Relaxed surfaces of Hg7Ti10N6 (R3m)

Miller indices refer to the conventional cell with roughly a = 3.1 Å, c = 122.4 Å. A slab's termination, or an adsorbate's site, needn't be the most stable one. Unless it was free, the lattice is the bulk crystal's, which may come from another functional.

A (0001) slab (7 Hg, 6 N and 10 Ti atoms), relaxed in r2SCAN with the first 19 atoms held:
23
Lattice="3.0821 0 0 -1.541 2.6692 0 0 0 52.5818" pbc="T T F"
Ti 1.541 0.89 12.502
N 0 1.779 13.568
Ti 0 0 14.65
Hg 1.541 0.89 17.002
Ti 0 0 19.366
N 0 1.779 20.425
Ti 1.541 0.89 21.632
N 0 0 22.853
Ti 0 1.779 24.074
N 1.541 0.89 25.28
Ti 0 0 26.34
Hg 0 1.779 28.702
Ti 0 0 31.056
N 1.541 0.89 32.136
Ti 0 1.779 33.22
Hg 0 0 35.577
Ti 0 1.779 37.931
N 1.541 0.89 39.016
Ti 0 0 40.08
Hg 0 0 7.214
Hg 0 0 10.167
Hg 0 1.779 42.415
Hg 0 1.779 45.369

A (10-14) slab (28 Hg, 24 N and 40 Ti atoms), relaxed in r2SCAN with the first 47 atoms held:
92
Lattice="3.0821 0 0 0 40.9173 0 0 0 28.7503" pbc="T T F"
Hg 0 1.433 11.735
N 0 19.45 11.948
Hg 1.541 29.785 11.939
Hg 0 39.481 11.985
N 1.541 7.705 12.08
Hg 0 36.646 12.233
Ti 0 15.816 12.265
Ti 1.541 25.281 12.332
Ti 0 32.208 12.62
Hg 0 11.203 12.668
Ti 1.541 20.583 12.742
N 1.541 17.109 13.046
Ti 0 27.514 13.03
Ti 0 6.72 13.059
Ti 1.541 13.635 13.349
Hg 0 23.014 13.423
N 1.541 33.366 13.412
Ti 1.541 8.938 13.759
Ti 0 18.403 13.826
N 1.541 26.513 14.011
Hg 1.541 4.5 14.146
N 0 14.769 14.143
Ti 0 34.503 14.206
Hg 1.541 1.665 14.394
N 1.541 19.683 14.607
Hg 0 30.017 14.598
Hg 1.541 39.713 14.644
N 0 7.937 14.74
Ti 1.541 16.048 14.924
Hg 1.541 36.878 14.892
Ti 0 25.513 14.991
Hg 1.541 11.435 15.327
Ti 1.541 32.44 15.279
Ti 0 20.815 15.401
Ti 1.541 6.953 15.719
N 0 17.341 15.705
Ti 1.541 27.746 15.689
Ti 0 13.868 16.008
Hg 1.541 23.246 16.082
N 0 33.598 16.072
Ti 0 9.17 16.418
Ti 1.541 18.636 16.485
N 0 26.745 16.67
Hg 0 4.732 16.806
N 1.541 15.001 16.802
Ti 1.541 34.736 16.865
Hg 0 1.898 17.053
Hg 0 10.907 7.229
Ti 1.541 13.308 8.285
Ti 1.541 8.638 8.605
N 0 14.454 8.838
Hg 0 29.504 9.099
N 0 7.537 9.312
Ti 1.541 15.647 9.816
Hg 1.541 11.033 10.047
Ti 1.541 31.93 10.136
Ti 1.541 6.593 10.333
N 0 16.962 10.449
Ti 1.541 27.319 10.561
Ti 0 13.43 10.717
N 0 33.135 10.662
Ti 0 8.729 11.121
Hg 0 4.278 11.241
Ti 1.541 18.104 11.342
N 0 26.221 11.291
N 1.541 14.571 11.538
Ti 1.541 34.215 11.529
N 0 19.883 17.212
Ti 0 16.349 17.409
Hg 1.541 30.223 17.449
N 1.541 8.257 17.457
Ti 1.541 25.712 17.628
Hg 0 37.175 17.621
Hg 0 39.986 17.601
Ti 0 32.673 17.905
Ti 1.541 21.023 18.033
Ti 0 7.175 18.185
N 1.541 17.491 18.303
Ti 0 27.884 18.367
Hg 0 23.419 18.703
N 1.541 33.752 18.787
Ti 0 18.807 18.934
Ti 0 34.936 19.328
N 1.541 26.929 19.411
Hg 1.541 5.228 19.686
N 1.541 20.003 19.913
Hg 1.541 2.281 20.078
Ti 0 25.837 20.131
Ti 0 21.146 20.466
Hg 1.541 40.031 20.518
Hg 1.541 37.05 20.573
Hg 1.541 23.567 21.509

A (10-17) slab (28 Hg, 24 N and 40 Ti atoms), relaxed in r2SCAN with the first 41 atoms held:
92
Lattice="3.0821 0 0 -1.541 41.2353 0 0 0 27.8846" pbc="T T F"
Hg 1.541 3.832 11.896
Ti 1.541 15.406 11.928
Ti 1.541 27.129 11.937
N 0 32.993 11.941
Ti 0 20.194 12.096
Hg 1.541 1.019 12.326
N 0 7.3 12.266
Hg 1.541 10.829 12.627
N 0 16.747 12.623
Hg 1.541 22.664 12.619
Ti 1.541 34.18 12.66
Hg 0 39.407 12.761
N 0 26.193 12.98
Ti 0 13.3 13.15
Hg 0 36.594 13.191
Ti 1.541 6.381 13.307
Ti 1.541 18.089 13.318
Hg 1.541 29.728 13.34
Ti 0 8.639 13.862
N 1.541 14.482 13.869
Ti 0 32.19 13.864
N 0 19.416 14.015
Ti 1.541 25.259 14.023
Hg 0 4.235 14.535
Ti 0 15.809 14.566
Ti 0 27.532 14.575
N 1.541 33.397 14.579
Ti 1.541 20.597 14.735
N 1.541 7.703 14.905
Hg 0 1.422 14.964
Hg 0 11.232 15.266
N 1.541 17.15 15.262
Hg 0 23.067 15.258
Ti 0 34.583 15.298
Hg 1.541 39.81 15.399
N 1.541 26.596 15.618
Ti 1.541 13.703 15.788
Hg 1.541 36.997 15.829
Ti 0 6.784 15.945
Ti 0 18.492 15.957
Hg 0 30.131 15.978
Hg 1.541 10.163 7.24
Hg 1.541 28.812 7.88
Ti 0 12.649 8.123
N 1.541 13.831 8.599
Ti 0 7.97 8.753
Ti 0 31.268 8.779
N 1.541 32.501 9.212
N 1.541 6.91 9.533
Ti 0 15.087 9.498
Ti 0 26.773 9.485
Hg 1.541 38.913 9.944
Hg 0 10.481 10.023
N 1.541 16.444 10.046
Ti 0 33.648 9.977
N 1.541 25.732 10.29
Hg 1.541 36.051 10.349
Ti 1.541 12.925 10.536
Ti 0 6.051 10.623
Hg 0 29.304 10.741
Ti 0 17.643 10.861
Ti 1.541 8.251 11.236
N 0 14.118 11.282
Ti 1.541 31.772 11.257
N 1.541 19.06 11.376
Ti 0 24.883 11.406
Ti 1.541 9.057 16.435
N 0 14.839 16.507
Ti 1.541 32.58 16.46
N 1.541 19.782 16.601
Ti 0 25.639 16.647
Ti 1.541 16.257 17.024
Ti 1.541 27.876 17.209
Hg 1.541 4.589 17.3
Ti 0 20.976 17.347
N 0 33.702 17.281
N 0 8.237 17.549
Ti 1.541 34.923 17.742
N 0 17.455 17.841
Hg 1.541 1.776 17.928
Hg 1.541 23.42 17.86
N 0 27.002 18.322
Ti 1.541 7.22 18.36
Ti 1.541 18.814 18.386
Hg 0 40.055 18.495
Hg 0 37.139 18.77
Ti 1.541 25.953 19.115
N 0 20.073 19.286
Ti 1.541 21.253 19.762
Hg 0 5.652 20.162
Hg 0 2.743 20.648
Hg 0 23.755 20.63

A (1 0 -1 10) slab (28 Hg, 24 N and 40 Ti atoms), relaxed in r2SCAN with the first 46 atoms held:
92
Lattice="3.0821 0 0 0 41.722 0 0 0 28.5427" pbc="T T F"
Ti 0 8.538 11.813
Ti 1.541 20.528 11.928
Hg 1.541 36.964 11.983
Ti 0 15.739 12.062
Hg 0 23.026 12.293
N 1.541 26.571 12.43
Hg 0 30.122 12.566
N 1.541 17.121 12.671
Hg 0 4.186 12.763
N 1.541 7.67 12.913
Ti 1.541 32.612 12.933
Hg 0 11.215 13.05
Ti 0 18.504 13.28
Hg 0 1.406 13.369
Ti 1.541 13.714 13.415
Ti 0 25.704 13.53
N 0 33.861 13.571
N 1.541 19.872 13.892
Ti 1.541 28.008 13.938
Ti 0 6.819 14.009
Hg 0 40.313 13.984
N 0 14.939 14.058
Ti 1.541 35.09 14.213
Ti 1.541 9.107 14.42
Ti 0 21.097 14.535
Hg 0 37.533 14.591
Ti 1.541 16.308 14.67
Hg 1.541 23.595 14.901
N 0 27.14 15.038
Hg 1.541 30.691 15.173
N 0 17.69 15.279
Hg 1.541 4.755 15.37
N 0 8.239 15.52
Ti 0 33.181 15.54
Hg 1.541 11.784 15.657
Ti 1.541 19.073 15.888
Hg 1.541 1.975 15.977
Ti 0 14.283 16.023
Ti 1.541 26.274 16.137
N 1.541 34.43 16.178
N 0 20.441 16.5
Ti 0 28.577 16.545
Ti 1.541 7.388 16.617
Hg 1.541 40.883 16.591
N 1.541 15.508 16.666
Ti 0 35.659 16.821
Hg 0 28.848 7.166
Hg 0 10.201 7.713
Ti 1.541 31.352 7.918
N 0 32.61 8.272
Ti 1.541 12.742 8.441
Hg 0 39.004 8.528
N 0 13.953 8.841
Ti 1.541 26.921 8.907
Ti 1.541 33.799 8.969
Hg 0 36.217 9.185
Ti 1.541 8.103 9.359
Ti 1.541 15.264 9.657
N 0 25.937 9.777
Hg 1.541 29.52 9.998
N 0 16.655 10.118
N 0 7.092 10.205
Ti 0 32.009 10.354
Hg 1.541 10.694 10.473
Ti 0 13.171 10.831
Ti 1.541 17.902 10.856
Ti 1.541 25.159 10.945
N 1.541 33.27 10.971
Hg 1.541 39.848 11.184
N 0 19.35 11.281
Ti 0 27.433 11.338
Ti 1.541 6.311 11.352
N 1.541 14.411 11.499
Ti 0 34.527 11.607
Ti 0 9.692 16.956
Ti 0 16.93 17.099
Ti 1.541 21.668 17.138
Hg 1.541 38.033 17.425
Hg 0 24.142 17.481
N 1.541 27.767 17.705
N 1.541 18.181 17.844
Hg 0 5.319 18.067
N 1.541 8.945 18.124
Ti 0 19.57 18.314
Ti 0 26.765 18.563
Hg 0 2.5 18.856
Ti 0 7.991 19.006
N 1.541 20.888 19.128
Ti 0 22.1 19.531
Hg 1.541 24.665 20.221
Hg 1.541 6.486 20.863
Hg 1.541 3.624 21.532

A (10-11) slab (28 Hg, 24 N and 40 Ti atoms), relaxed in r2SCAN with the first 53 atoms held:
92
Lattice="3.0821 0 0 -1.541 40.772 0 0 0 29.5664" pbc="T T F"
Ti 0 18.236 11.643
N 0 14.588 11.723
N 0 7.732 11.872
N 1.541 33.194 12.207
N 1.541 26.316 12.357
N 1.541 19.462 12.506
Ti 1.541 15.814 12.586
Hg 1.541 11.185 12.687
Ti 1.541 6.686 12.785
Ti 0 34.277 13.073
Hg 0 29.775 13.171
Ti 0 25.255 13.27
N 0 17.054 13.449
Ti 0 20.54 13.373
Ti 0 13.568 13.525
Ti 0 8.854 13.628
Hg 0 4.4 13.725
Hg 0 1.555 13.787
Hg 1.541 36.602 13.912
Hg 1.541 39.447 13.85
Ti 1.541 32.148 14.009
Ti 1.541 27.438 14.112
Hg 1.541 22.921 14.211
Ti 1.541 18.294 14.312
N 1.541 14.647 14.391
N 1.541 7.79 14.541
N 0 33.252 14.875
N 0 26.374 15.025
N 0 19.52 15.175
Ti 0 15.872 15.255
Hg 0 11.243 15.356
Ti 0 6.744 15.454
Ti 1.541 34.335 15.742
Hg 1.541 29.833 15.84
Ti 1.541 25.313 15.938
Ti 1.541 20.598 16.041
N 1.541 17.112 16.117
Ti 1.541 13.626 16.194
Ti 1.541 8.912 16.296
Hg 1.541 4.458 16.394
Hg 1.541 1.613 16.456
Hg 0 39.505 16.519
Hg 0 36.66 16.581
Ti 0 32.207 16.678
Ti 0 27.496 16.781
Hg 0 22.98 16.879
Ti 0 18.353 16.98
N 0 14.705 17.06
N 0 7.849 17.21
N 1.541 33.31 17.544
N 1.541 26.432 17.694
N 1.541 19.578 17.843
Ti 1.541 15.93 17.923
Hg 1.541 11.254 7.217
Ti 0 13.565 8.42
Ti 0 8.917 8.456
N 1.541 7.778 9.09
N 1.541 14.672 9.05
Ti 0 6.771 10.04
Hg 0 11.188 10.052
Ti 0 15.805 10.097
Hg 1.541 29.711 10.335
Hg 1.541 4.466 10.812
N 1.541 17.105 10.767
Hg 1.541 1.58 10.925
Ti 1.541 13.526 10.856
Ti 1.541 8.83 10.989
Ti 0 32.047 11.545
Ti 0 27.433 11.65
Ti 1.541 6.767 17.917
Ti 0 34.423 18.43
Ti 0 25.344 18.586
Ti 0 20.648 18.709
Hg 0 29.853 18.692
N 0 17.064 18.801
Hg 0 4.784 19.33
Ti 1.541 32.263 19.298
Hg 1.541 36.81 19.364
Ti 1.541 18.367 19.469
Hg 1.541 22.995 19.515
Ti 1.541 27.466 19.458
Hg 1.541 39.672 19.513
Hg 0 1.884 19.569
N 0 33.27 20.253
N 0 26.448 20.441
N 0 19.508 20.516
Ti 1.541 34.41 20.874
Ti 1.541 20.615 21.144
Ti 1.541 25.314 21.092
Hg 0 22.965 22.324
Hg 0 36.273 22.372
Hg 0 39.224 22.371
